Relaxed point defects in MgAl2GeN4 (I-42m)

Each is one defect in a periodic cell, named by the atoms that it adds and removes. Nearby atoms may have rearranged, and its site needn't be the most stable one. Unless it was free, the lattice is the bulk crystal's, which may come from another functional.

N in place of one Al atom (Al19Ge10Mg10N41, charge -2), loosely relaxed in r2SCAN:
80
Lattice="-4.5014 0 8.7158 -9.0028 4.5014 0 -6.7521 -6.7521 -4.3579" pbc="T T T"
N -10.008 -3.447 -3.166
N -7.86 -5.738 -3.132
Al -11.231 -4.493 -2.155
Al -13.563 -2.278 -2.246
Al -9.03 -2.146 -2.151
Al -11.326 0.038 -2.192
N -7.368 -5.373 -1.773
N -14.943 -1.325 -1.303
N -12.337 -3.286 -1.169
N -10.303 -1.122 -1.173
N -7.813 1.174 -1.151
N -10.205 -5.717 -1.138
N -5.645 -1.134 -1.106
N -12.334 1.234 -1.145
N -7.998 -2.894 -0.953
Mg -8.78 -4.524 -0.211
Mg -13.685 0.012 -0.183
Mg -13.489 -4.488 0.023
Ge -15.809 -2.369 0.009
Ge -11.269 -2.23 -0.021
Ge -6.761 -2.155 0.039
Mg -8.997 -0.065 -0.001
Ge -11.268 2.241 0.015
Ge -6.747 2.207 -0.004
Mg -4.44 0.014 0.058
N -10.204 -3.286 1.114
N -5.703 -3.298 1.133
N -12.388 -1.18 1.087
N -10.208 1.164 1.127
N -7.822 3.235 1.123
N -14.688 -3.335 1.197
N -16.786 -1.249 1.157
N -3.284 -1.218 1.195
N -5.675 1.211 1.172
N -7.77 -1.109 1.264
Al -11.295 -0.007 2.146
Al -11.21 -4.474 2.171
Al -4.508 -2.265 2.174
Al -17.992 -2.247 2.195
Al -13.504 -2.248 2.192
Al -8.993 -2.243 2.157
Al -15.752 -0.009 2.152
Al -6.721 0.037 2.239
Al -9.015 2.188 2.18
Al -2.193 -0.068 2.295
N -10.036 -5.541 3.206
N -16.944 -3.473 3.231
N -7.928 -3.462 3.151
N -12.419 -3.43 3.224
N -14.567 -1.061 3.219
N -5.529 -1.05 3.233
N -10.072 -1.021 3.189
N -12.474 1.042 3.205
N -7.931 1.076 3.246
N -10.085 3.264 3.273
Mg -6.789 -2.238 4.337
Ge -9.016 -4.436 4.37
Mg -15.748 -2.262 4.385
Mg -11.231 -2.253 4.419
Ge -13.528 0.012 4.352
Ge -9 0.005 4.36
Ge -4.484 0.002 4.381
Mg -11.287 2.167 4.425
Ge -13.379 -4.485 4.46
N -9.905 -3.293 5.42
N -16.987 -1.064 5.498
N -12.463 -1.001 5.488
N -7.907 -0.986 5.515
N -14.592 1.065 5.496
N -5.524 1.067 5.525
N -12.452 3.437 5.54
N -10.029 1.034 5.559
Al -9 -2.199 6.526
Al -13.525 2.233 6.547
Al -11.242 -0.024 6.562
Al -6.721 0.026 6.56
Al -8.962 2.222 6.595
N -5.701 -1.208 7.578
N -7.714 1.218 7.656
Mg -13.451 4.474 8.688

N in place of one Al atom (Al19Ge10Mg10N41, charge -4), loosely relaxed in r2SCAN:
80
Lattice="-4.5014 0 8.7158 -9.0028 4.5014 0 -6.7521 -6.7521 -4.3579" pbc="T T T"
Mg -6.708 -6.589 -4.164
N -8.179 -5.682 -3.285
N -10.082 -3.421 -3.26
Al -11.218 -4.491 -2.207
Al -13.43 -2.169 -2.223
Al -9.051 -2.227 -2.189
Al -11.299 0.023 -2.227
N -14.43 -0.743 -1.732
N -12.205 -3.297 -1.195
N -5.716 -1.186 -1.167
N -10.245 -1.122 -1.177
N -7.836 1.187 -1.159
N -12.258 1.276 -1.171
N -10.238 -5.712 -1.139
N -8.012 -3.119 -1.039
N -14.438 -1.762 -0.612
Mg -13.54 0.006 -0.125
Mg -8.984 -4.495 -0.05
Mg -13.542 -4.348 -0.033
Ge -6.814 -2.256 -0.05
Ge -11.231 -2.221 -0.02
Mg -9.024 -0.007 0.006
Mg -4.516 -0.03 0.01
Ge -6.796 2.237 0.021
Ge -11.239 2.304 -0.01
Ge -15.893 -2.408 0.139
N -5.713 -3.3 1.085
N -12.262 -1.164 1.14
N -10.193 1.244 1.142
N -5.7 1.199 1.15
N -10.213 -3.285 1.161
N -16.902 -1.234 1.192
N -3.36 -1.245 1.155
N -7.793 -1.134 1.18
N -7.789 3.296 1.171
N -14.801 -3.42 1.311
Al -4.556 -2.272 2.149
Al -13.528 -2.24 2.091
Al -15.758 -0.007 2.09
Al -11.262 -4.469 2.191
Al -18.089 -2.244 2.224
Al -8.993 -2.233 2.169
Al -11.253 0.037 2.155
Al -6.765 0.034 2.199
Al -2.31 -0.014 2.171
Al -9.012 2.294 2.199
N -7.896 -3.448 3.091
N -14.547 -1.033 3.123
N -10.082 -5.523 3.223
N -17.032 -3.491 3.202
N -12.497 -3.444 3.182
N -10.053 -0.986 3.172
N -5.575 -1.045 3.211
N -12.491 1.056 3.184
N -7.955 1.105 3.231
N -10.165 3.391 3.226
Mg -15.719 -2.285 4.219
Ge -8.962 -4.453 4.335
Mg -11.274 -2.268 4.346
Mg -6.818 -2.247 4.34
Ge -13.547 0.003 4.318
Ge -13.521 -4.532 4.369
Ge -9.005 0.016 4.36
Ge -4.543 0.026 4.364
Mg -11.335 2.223 4.371
N -9.798 -3.16 5.214
N -16.8 -1.056 5.322
N -12.5 -1.037 5.463
N -7.903 -0.963 5.511
N -10.123 1.025 5.497
N -14.567 1.087 5.474
N -5.574 1.113 5.49
N -12.5 3.457 5.511
Al -8.998 -2.232 6.501
Al -11.298 -0.036 6.525
Al -13.54 2.27 6.549
Al -6.738 0.06 6.561
Al -9.078 2.158 6.591
N -5.657 -1.135 7.588
N -7.867 1.167 7.574

N in place of one Al atom (Al19Ge10Mg10N41, charge -6), loosely relaxed in r2SCAN:
80
Lattice="-4.5014 0 8.7158 -9.0028 4.5014 0 -6.7521 -6.7521 -4.3579" pbc="T T T"
Mg -6.737 -6.66 -4.216
N -8.167 -5.731 -3.266
N -10.085 -3.422 -3.203
N -12.404 -1.201 -2.958
N -5.773 -3.413 -2.67
Al -11.209 -4.512 -2.143
Al -13.47 -2.379 -2.108
Al -9.027 -2.235 -2.135
Al -11.314 -0.006 -2.139
N -7.854 1.183 -1.155
N -12.27 1.279 -1.157
N -10.22 -5.743 -1.097
N -12.25 -3.425 -1.073
N -10.231 -1.153 -1.106
N -5.696 -1.072 -1.062
N -14.614 -1.574 -1.036
N -8.02 -3.103 -0.944
Mg -13.842 0.12 -0.545
Mg -13.536 -4.495 0.049
Mg -8.981 -4.493 0.016
Ge -15.775 -2.364 -0.003
Ge -11.281 -2.239 0.009
Ge -6.806 -2.205 0.001
Mg -9.035 0.002 0.011
Ge -6.771 2.189 0.017
Ge -11.283 2.264 0.029
Mg -4.473 0.017 0.072
N -5.669 -3.335 1.024
N -16.82 -1.285 1.074
N -12.349 -1.192 1.125
N -10.256 -3.287 1.191
N -3.364 -1.256 1.209
N -7.813 -1.064 1.178
N -10.237 1.19 1.165
N -5.689 1.199 1.212
N -7.814 3.221 1.156
N -14.741 -3.384 1.252
Al -15.735 -0.072 2.088
Al -11.286 -4.496 2.213
Al -13.495 -2.268 2.178
Al -4.59 -2.316 2.164
Al -9.011 -2.214 2.171
Al -11.33 -0.012 2.168
Al -6.76 0.008 2.236
Al -2.286 -0.044 2.216
Al -9.036 2.227 2.191
Al -17.975 -2.205 2.27
N -7.765 -3.313 2.858
N -10.209 -5.617 3.155
N -16.983 -3.543 3.238
N -14.509 -1.074 3.191
N -10.108 -1.007 3.219
N -12.506 1.047 3.219
N -7.971 1.077 3.242
N -10.129 3.339 3.224
N -12.465 -3.453 3.255
N -5.595 -1.085 3.262
Ge -8.585 -4.813 3.997
Mg -15.83 -2.202 4.334
Ge -13.498 -4.525 4.433
Mg -6.978 -2.328 4.401
Ge -13.53 -0.025 4.369
Ge -9.041 0.015 4.371
Ge -4.53 -0.027 4.403
Mg -11.324 2.221 4.382
Mg -11.129 -2.438 4.512
N -9.229 -3.307 4.888
N -12.467 -1.056 5.507
N -14.601 1.043 5.509
N -10.114 1.05 5.517
N -5.586 1.053 5.513
N -12.465 3.429 5.543
N -7.946 -0.914 5.556
Al -9.018 -2.204 6.512
Al -11.28 -0.027 6.56
Al -6.742 0.044 6.601
Al -9.033 2.192 6.585
Al -13.552 2.257 6.552
N -5.697 -1.188 7.612
N -7.833 1.202 7.598

N in place of one Al atom (Al19Ge10Mg10N41, charge +1, atomic moments summing to 0.7 μB), loosely relaxed in r2SCAN:
80
Lattice="-4.5014 0 8.7158 -9.0028 4.5014 0 -6.7521 -6.7521 -4.3579" pbc="T T T"
N -8.092 -5.679 -3.345
N -10.044 -3.464 -3.211
Al -8.94 -2.304 -2.254
Al -11.276 -4.487 -2.185
Al -13.529 -2.205 -2.221
Al -11.205 -0.023 -2.17
N -6.515 -4.319 -2.005
N -7.503 -3.499 -1.275
N -14.799 -0.898 -1.255
N -10.233 -5.697 -1.162
N -12.349 -3.253 -1.164
N -10.126 -1.267 -1.167
N -5.68 -1.185 -1.122
N -12.267 1.172 -1.136
N -7.795 1.207 -1.146
Mg -8.97 -4.527 -0.08
Ge -11.238 -2.261 -0.019
Ge -6.657 -2.27 0.03
Ge -15.832 -2.149 -0.043
Mg -8.981 -0.014 -0.005
Mg -4.476 0.041 0.006
Mg -0.036 -0.004 -0.005
Ge -11.234 2.247 0.015
Ge -6.752 2.266 -0.002
Mg -13.463 0.045 0.054
N -10.174 -3.333 1.099
N -14.724 -3.205 1.059
N -7.8 -1.265 1.126
N -12.281 -1.203 1.13
N -3.331 -1.239 1.145
N -5.695 -3.327 1.213
N -16.839 -1.155 1.164
N -10.183 1.186 1.16
N -5.717 1.206 1.151
N -7.812 3.325 1.154
Al -2.294 0.002 2.142
Al -11.264 -4.505 2.156
Al -9.016 -2.288 2.183
Al -4.494 -2.261 2.216
Al -18.028 -2.237 2.181
Al -13.502 -2.234 2.159
Al -15.78 -0.004 2.235
Al -11.237 -0.018 2.191
Al -6.755 -0.018 2.174
Al -9.001 2.259 2.181
N -10.083 -5.549 3.226
N -16.962 -3.427 3.199
N -12.46 -3.446 3.182
N -14.549 -1.055 3.22
N -10.062 -1.105 3.23
N -5.566 -1.064 3.219
N -12.435 1.034 3.219
N -7.968 1.025 3.2
N -10.055 3.496 3.187
N -8.015 -3.464 3.293
Ge -13.517 -4.527 4.32
Mg -11.254 2.271 4.346
Mg -6.776 2.261 4.337
Ge -9.05 -4.564 4.413
Mg -15.743 -2.261 4.362
Mg -11.267 -2.314 4.394
Mg -6.754 -2.265 4.389
Ge -13.481 -0.015 4.365
Ge -9.018 -0.019 4.36
Ge -4.518 0.007 4.355
N -12.411 -1.066 5.514
N -7.983 -1.083 5.517
N -16.94 -1.049 5.52
N -14.531 1.03 5.51
N -10.061 1.062 5.484
N -5.574 1.056 5.493
N -12.459 3.464 5.501
N -10.168 -3.556 5.764
Al -11.235 0.016 6.543
Al -6.769 0.003 6.529
Al -13.498 2.251 6.532
Al -9.023 2.296 6.484
Al -8.965 -2.24 6.627
N -5.716 -1.218 7.544
N -7.843 1.235 7.489

N in place of one Al atom (Al19Ge10Mg10N41, charge -1, atomic moments summing to 0.7 μB), loosely relaxed in r2SCAN:
80
Lattice="-4.5014 0 8.7158 -9.0028 4.5014 0 -6.7521 -6.7521 -4.3579" pbc="T T T"
N -10.019 -3.447 -3.165
N -7.821 -5.686 -3.097
Al -13.545 -2.267 -2.268
Al -11.246 -4.492 -2.156
Al -11.3 0.028 -2.187
Al -9.013 -2.176 -2.148
N -7.305 -5.33 -1.773
N -14.959 -1.29 -1.32
N -12.345 -3.273 -1.17
N -10.267 -1.144 -1.161
N -7.809 1.185 -1.15
N -10.21 -5.713 -1.138
N -5.661 -1.154 -1.12
N -12.32 1.226 -1.148
N -7.95 -3.046 -1.012
Mg -13.651 0.018 -0.162
Mg -8.88 -4.515 -0.107
Mg -13.49 -4.499 0.008
Ge -15.817 -2.353 0.048
Ge -11.267 -2.232 -0.017
Ge -6.764 -2.196 0.007
Mg -9.004 -0.029 0.005
Mg -4.465 0.006 0.041
Ge -11.262 2.24 0.009
Ge -6.747 2.213 0
N -10.211 -3.292 1.123
N -5.701 -3.303 1.124
N -12.384 -1.183 1.09
N -10.214 1.178 1.141
N -7.82 3.248 1.13
N -14.683 -3.329 1.183
N -16.796 -1.237 1.168
N -3.292 -1.215 1.177
N -7.78 -1.139 1.21
N -5.681 1.207 1.169
Al -11.218 -4.483 2.182
Al -17.999 -2.252 2.202
Al -4.514 -2.268 2.174
Al -13.498 -2.246 2.199
Al -8.996 -2.242 2.159
Al -15.747 -0.001 2.159
Al -11.293 -0.008 2.154
Al -6.736 0.018 2.212
Al -9.016 2.204 2.182
Al -2.255 -0.074 2.273
N -10.033 -5.542 3.207
N -16.943 -3.47 3.232
N -7.925 -3.453 3.152
N -12.423 -3.441 3.24
N -14.562 -1.058 3.217
N -5.538 -1.051 3.224
N -10.071 -1.027 3.19
N -12.471 1.044 3.209
N -7.94 1.065 3.231
N -10.084 3.326 3.264
Mg -20.194 -2.269 4.332
Mg -6.783 -2.241 4.347
Ge -9.01 -4.432 4.366
Mg -15.747 -2.254 4.379
Mg -11.224 -2.255 4.422
Ge -13.521 0.007 4.36
Ge -8.999 -0.001 4.36
Ge -4.496 -0.004 4.38
Mg -11.28 2.181 4.416
Ge -13.409 -4.468 4.459
N -9.915 -3.314 5.428
N -16.973 -1.055 5.498
N -12.46 -1.013 5.5
N -7.908 -0.989 5.519
N -14.58 1.064 5.502
N -5.53 1.068 5.522
N -12.453 3.44 5.534
N -10.024 1.041 5.553
Al -8.998 -2.213 6.519
Al -13.52 2.239 6.547
Al -11.241 -0.016 6.557
Al -6.72 0.023 6.562
Al -8.964 2.226 6.595
N -5.696 -1.199 7.588
N -7.715 1.216 7.664

N in place of one Al atom (Al19Ge10Mg10N41, charge -3, atomic moments summing to 0.7 μB), loosely relaxed in r2SCAN:
80
Lattice="-4.5014 0 8.7158 -9.0028 4.5014 0 -6.7521 -6.7521 -4.3579" pbc="T T T"
Mg -6.742 -6.648 -4.258
N -8.124 -5.686 -3.284
N -10.073 -3.428 -3.237
Al -11.223 -4.495 -2.195
Al -13.477 -2.223 -2.25
Al -9.035 -2.232 -2.174
Al -11.274 0.026 -2.209
N -14.579 -0.681 -1.8
N -12.248 -3.307 -1.187
N -5.707 -1.178 -1.16
N -10.246 -1.136 -1.16
N -12.287 1.248 -1.171
N -7.828 1.19 -1.159
N -10.228 -5.715 -1.139
N -7.988 -3.132 -1.035
N -14.499 -1.658 -0.772
Mg -13.57 0.038 -0.1
Mg -8.986 -4.489 -0.046
Mg -13.511 -4.427 -0.015
Ge -11.253 -2.23 -0.018
Ge -6.811 -2.243 -0.042
Mg -9.017 -0.009 0.01
Mg -4.505 -0.016 0.008
Ge -6.78 2.236 0.004
Ge -11.256 2.285 -0.01
Ge -15.863 -2.389 0.13
N -5.719 -3.295 1.101
N -12.31 -1.174 1.132
N -10.204 1.234 1.141
N -5.7 1.205 1.149
N -7.807 3.293 1.139
N -10.223 -3.284 1.158
N -16.871 -1.23 1.173
N -3.35 -1.239 1.157
N -7.794 -1.141 1.188
N -14.752 -3.386 1.253
Al -15.754 -0.003 2.111
Al -11.271 0.028 2.15
Al -11.253 -4.473 2.198
Al -13.513 -2.252 2.151
Al -4.551 -2.264 2.156
Al -18.066 -2.245 2.213
Al -8.999 -2.237 2.173
Al -6.761 0.03 2.195
Al -2.289 -0.007 2.167
Al -9.013 2.28 2.187
N -7.903 -3.458 3.107
N -10.061 -5.53 3.219
N -17 -3.472 3.203
N -12.484 -3.45 3.201
N -14.559 -1.044 3.155
N -10.065 -0.988 3.166
N -5.571 -1.044 3.213
N -12.492 1.055 3.187
N -7.955 1.099 3.221
N -10.124 3.411 3.23
Ge -8.978 -4.445 4.349
Mg -15.733 -2.267 4.288
Mg -6.813 -2.244 4.341
Ge -13.539 0.003 4.331
Ge -13.502 -4.533 4.391
Mg -11.274 -2.257 4.353
Ge -9.011 0.016 4.351
Ge -4.528 0.015 4.365
Mg -11.318 2.225 4.36
N -9.816 -3.158 5.223
N -16.856 -1.053 5.416
N -12.492 -1.032 5.477
N -7.908 -0.961 5.504
N -10.102 1.043 5.497
N -14.57 1.081 5.479
N -5.554 1.092 5.505
N -12.483 3.451 5.512
Al -9.002 -2.218 6.491
Al -11.282 -0.025 6.527
Al -13.533 2.261 6.542
Al -6.742 0.052 6.557
Al -9.044 2.186 6.576
N -5.681 -1.167 7.571
N -7.846 1.187 7.572

N in place of one Al atom (Al19Ge10Mg10N41, charge -5, atomic moments summing to 0.5 μB), loosely relaxed in r2SCAN:
80
Lattice="-4.5014 0 8.7158 -9.0028 4.5014 0 -6.7521 -6.7521 -4.3579" pbc="T T T"
Mg -15.743 -2.199 -4.239
N -8.127 -5.739 -3.257
N -10.063 -3.439 -3.19
N -12.417 -1.184 -3.078
N -5.833 -3.34 -2.642
Al -11.2 -4.519 -2.138
Al -13.456 -2.377 -2.124
Al -9.022 -2.236 -2.129
Al -11.334 -0.004 -2.139
N -12.325 1.268 -1.178
N -10.209 -5.754 -1.1
N -12.232 -3.405 -1.087
N -10.256 -1.16 -1.116
N -5.705 -1.038 -1.054
N -7.858 1.181 -1.141
N -14.568 -1.581 -1.014
N -8.004 -3.093 -0.927
Mg -14.147 0.27 -0.819
Mg -8.965 -4.506 0.01
Ge -15.744 -2.375 0.008
Ge -11.267 -2.25 0.04
Ge -6.823 -2.151 0.023
Mg -9.048 -0.013 0.024
Ge -11.311 2.235 0.018
Ge -6.773 2.192 0.02
Mg -13.508 -4.489 0.053
Mg -4.467 0.023 0.083
N -5.686 -3.313 1.002
N -16.802 -1.295 1.098
N -10.219 -3.318 1.201
N -12.294 -1.255 1.198
N -3.358 -1.259 1.204
N -7.831 -1.081 1.231
N -10.243 1.188 1.163
N -5.689 1.203 1.213
N -7.806 3.229 1.155
N -14.724 -3.395 1.258
Al -15.682 -0.065 2.041
Al -4.579 -2.321 2.147
Al -11.252 -4.505 2.227
Al -17.988 -2.268 2.215
Al -13.479 -2.287 2.191
Al -9.012 -2.247 2.214
Al -2.27 -0.055 2.212
Al -11.323 -0.025 2.173
Al -6.76 0.023 2.245
Al -9.034 2.231 2.185
N -7.772 -3.417 2.928
N -10.123 -5.633 3.173
N -16.98 -3.531 3.235
N -14.531 -1.085 3.189
N -10.091 -1.001 3.233
N -12.515 1.037 3.215
N -7.96 1.096 3.246
N -10.112 3.345 3.235
N -12.446 -3.48 3.271
N -5.594 -1.087 3.252
Ge -8.666 -4.741 4.076
Mg -15.777 -2.258 4.333
Ge -13.477 -4.543 4.444
Mg -6.932 -2.307 4.398
Ge -13.547 -0.023 4.366
Ge -9.033 0.036 4.368
Ge -4.526 -0.034 4.394
Mg -11.321 2.21 4.365
Mg -11.169 -2.391 4.507
N -9.304 -3.252 4.918
N -12.483 -1.042 5.509
N -7.929 -0.899 5.539
N -14.612 1.04 5.514
N -5.554 1.049 5.531
N -10.112 1.058 5.519
N -12.471 3.41 5.535
Al -9.019 -2.138 6.496
Al -11.289 -0.01 6.556
Al -6.736 0.045 6.604
Al -13.56 2.241 6.558
Al -9.023 2.187 6.587
N -5.71 -1.206 7.607
N -7.825 1.198 7.608

N in place of one Al atom (Al19Ge10Mg10N41, charge +3, atomic moments summing to 0.7 μB), loosely relaxed in r2SCAN:
80
Lattice="-4.5014 0 8.7158 -9.0028 4.5014 0 -6.7521 -6.7521 -4.3579" pbc="T T T"
Mg -15.742 -2.228 -4.307
N -10.093 -3.46 -3.176
N -7.794 -5.411 -2.934
Al -13.541 -2.271 -2.271
Al -11.318 -4.509 -2.167
Al -9.039 -2.261 -2.236
Al -11.237 -0.004 -2.16
N -7.13 -4.784 -1.877
N -7.647 -3.631 -1.325
N -15.071 -0.949 -1.31
N -12.381 -3.26 -1.159
N -10.232 -5.694 -1.143
N -10.185 -1.253 -1.149
N -5.692 -1.25 -1.148
N -12.283 1.198 -1.136
N -7.807 1.189 -1.145
Ge -11.284 -2.253 -0.007
Ge -6.628 -2.301 0.035
Mg -13.523 0.019 -0.046
Mg -9 -0.025 -0.009
Mg -4.498 -0.003 0.029
Ge -11.231 2.243 0.019
Ge -6.77 2.23 0.003
Mg -9.086 -4.559 0.073
Ge -15.89 -2.317 0.1
N -14.71 -3.284 1.141
N -10.223 -3.296 1.139
N -7.789 -1.287 1.074
N -12.346 -1.199 1.118
N -10.203 1.176 1.15
N -5.723 1.185 1.148
N -5.654 -3.355 1.173
N -16.839 -1.191 1.191
N -3.286 -1.204 1.166
N -7.841 3.286 1.154
Al -11.265 -4.496 2.184
Al -18.05 -2.272 2.224
Al -9.002 -2.265 2.166
Al -4.477 -2.273 2.218
Al -13.511 -2.232 2.189
Al -15.729 -0.016 2.21
Al -11.259 -0.013 2.172
Al -6.755 -0.037 2.162
Al -9.006 2.202 2.178
Al -2.328 -0.075 2.286
N -10.078 -5.539 3.236
N -16.964 -3.455 3.23
N -12.449 -3.438 3.233
N -7.919 -3.446 3.177
N -14.558 -1.07 3.247
N -10.035 -1.058 3.195
N -5.549 -1.065 3.201
N -12.442 1.019 3.237
N -7.951 1.017 3.19
N -10.062 3.425 3.232
Ge -8.951 -4.505 4.305
Mg -11.27 -2.208 4.341
Mg -6.775 2.234 4.342
Ge -13.52 -4.404 4.388
Mg -6.742 -2.251 4.37
Mg -15.787 -2.245 4.379
Ge -13.508 -0.007 4.39
Ge -8.99 -0.01 4.36
Ge -4.534 -0.016 4.377
Mg -11.268 2.193 4.42
N -9.83 -3.219 5.309
N -12.449 -1.081 5.543
N -16.994 -1.031 5.543
N -7.9 -1.006 5.517
N -14.555 1.045 5.53
N -5.554 1.072 5.509
N -12.464 3.451 5.515
N -10.023 1.024 5.551
Al -8.898 -2.191 6.559
Al -11.253 -0.015 6.561
Al -6.716 0.022 6.559
Al -9.002 2.239 6.581
Al -13.511 2.254 6.563
N -5.69 -1.168 7.616
N -7.748 1.21 7.645

N in place of one Ge atom (Al20Ge9Mg10N41, charge +1), loosely relaxed in r2SCAN:
80
Lattice="-4.5014 0 8.7158 -9.0028 4.5014 0 -6.7521 -6.7521 -4.3579" pbc="T T T"
N -7.958 -5.548 -3.237
N -10.06 -3.451 -3.206
N -12.523 -1.069 -3.131
Al -11.264 -4.496 -2.172
Al -9.011 -2.245 -2.169
Al -6.818 -4.542 -2.126
Al -13.56 -2.301 -2.105
Al -11.274 0 -2.149
N -10.217 -5.689 -1.134
N -12.311 -3.307 -1.126
N -7.814 -3.295 -1.133
N -10.204 -1.189 -1.132
N -5.701 -1.195 -1.142
N -12.319 1.198 -1.106
N -7.82 1.209 -1.149
N -14.894 -1.373 -0.924
Mg -8.986 -4.522 -0.009
Ge -11.247 -2.252 0.004
N -15.769 -2.248 -0.006
Ge -6.757 -2.237 0.007
Mg -13.533 -0.022 0.02
Mg -9.016 0.028 0.038
Mg -4.49 0.023 0.001
Ge -11.254 2.268 0.034
Ge -6.766 2.257 -0.003
N -14.891 -3.126 0.921
N -16.644 -1.371 0.926
N -10.197 -3.321 1.135
N -5.694 -3.291 1.145
N -12.296 -1.188 1.143
N -5.713 1.213 1.149
N -7.814 -1.201 1.159
N -3.257 -1.165 1.216
N -10.197 1.264 1.234
N -7.821 3.317 1.154
Al -11.267 -4.511 2.14
Al -17.984 -2.304 2.103
Al -13.551 -2.201 2.116
Al -15.711 -0.047 2.117
Al -9.006 -2.276 2.169
Al -4.5 -2.242 2.191
Al -11.254 -0.001 2.202
Al -6.762 0.002 2.179
Al -2.217 0.066 2.235
Al -8.958 2.297 2.25
N -10.022 -5.573 3.132
N -12.511 -3.449 3.132
N -7.956 -3.538 3.156
N -16.965 -3.436 3.2
N -14.575 -1.067 3.209
N -10.061 -1.086 3.211
N -5.57 -1.054 3.203
N -7.957 1.041 3.229
N -12.46 1.051 3.22
N -9.885 3.639 3.435
Ge -13.534 -4.486 4.326
Mg -6.772 -2.287 4.324
Ge -4.53 -0.001 4.348
Ge -9.018 -4.544 4.354
Mg -11.28 -2.289 4.354
Mg -15.788 -2.246 4.395
Ge -13.514 -0.007 4.364
Ge -9.018 -0.026 4.356
Mg -11.247 2.271 4.357
Mg -6.789 2.27 4.355
N -10.077 -3.525 5.549
N -12.46 -1.063 5.504
N -7.972 -1.089 5.495
N -14.586 1.03 5.505
N -10.077 1.041 5.484
N -5.584 1.05 5.491
N -12.481 3.437 5.484
Al -11.267 -0.002 6.537
Al -6.78 -0.01 6.51
Al -13.533 2.242 6.526
Al -9.073 2.291 6.467
Al -9.017 -2.27 6.551
N -7.834 1.252 7.491
N -5.729 -1.201 7.56
Mg -4.501 0.001 8.671

N in place of one Ge atom (Al20Ge9Mg10N41, charge +3), loosely relaxed in r2SCAN:
80
Lattice="-4.5014 0 8.7158 -9.0028 4.5014 0 -6.7521 -6.7521 -4.3579" pbc="T T T"
N -7.969 -5.535 -3.221
N -10.077 -3.462 -3.193
Al -6.811 -4.416 -2.261
Al -11.281 -4.505 -2.16
Al -13.458 -2.298 -2.237
Al -9.031 -2.251 -2.16
Al -11.242 0.023 -2.149
N -14.452 -0.918 -1.513
N -7.828 1.19 -1.152
N -10.235 -5.679 -1.106
N -12.337 -3.3 -1.13
N -7.812 -3.307 -1.136
N -10.221 -1.191 -1.127
N -5.695 -1.206 -1.139
N -12.273 1.246 -1.119
Mg -8.991 -4.53 0
Ge -11.259 -2.259 0.002
Ge -6.756 -2.245 0.001
Mg -13.47 0.032 -0.001
Mg -9.022 0.013 0.037
Mg -4.498 -0.014 0.039
Ge -6.787 2.211 0.015
Ge -11.224 2.293 0.052
N -16.045 -2.531 0.354
N -14.994 -3.165 0.998
N -16.663 -1.469 0.992
N -10.208 -3.325 1.135
N -5.696 -3.316 1.131
N -12.328 -1.209 1.142
N -7.808 -1.206 1.146
N -5.717 1.197 1.161
N -10.192 1.266 1.248
N -7.828 3.305 1.16
N -3.235 -1.168 1.25
Al -11.286 -4.508 2.139
Al -9.007 -2.269 2.143
Al -18.082 -2.34 2.205
Al -4.502 -2.254 2.197
Al -13.552 -2.196 2.164
Al -15.684 -0.042 2.151
Al -11.262 -0.006 2.192
Al -6.76 -0.019 2.182
Al -2.266 0.12 2.238
Al -8.914 2.239 2.241
N -12.541 -3.464 3.136
N -7.94 -3.523 3.108
N -10.051 -5.559 3.162
N -16.989 -3.462 3.224
N -14.579 -1.071 3.227
N -10.051 -1.077 3.187
N -5.564 -1.063 3.199
N -12.475 1.025 3.21
N -7.947 1.024 3.243
N -9.808 3.713 3.559
Ge -13.56 -4.496 4.338
Ge -8.997 -4.504 4.296
Mg -6.769 -2.28 4.317
Mg -11.311 -2.245 4.296
Mg -11.264 -6.736 4.355
Mg -15.76 -2.28 4.369
Ge -13.519 -0.013 4.379
Ge -9.016 -0.039 4.355
Ge -4.551 -0.003 4.354
Mg -11.319 2.196 4.382
Mg -6.804 2.263 4.358
N -10.026 -3.423 5.445
N -12.473 -1.08 5.507
N -7.955 -1.076 5.486
N -16.953 -1.009 5.494
N -14.577 1.046 5.496
N -10.09 1.023 5.48
N -5.595 1.054 5.495
N -12.483 3.435 5.48
Al -8.991 -2.233 6.546
Al -11.281 -0.033 6.545
Al -6.773 -0.011 6.519
Al -13.536 2.237 6.537
Al -9.118 2.175 6.572
N -7.844 1.206 7.533
N -5.709 -1.188 7.569
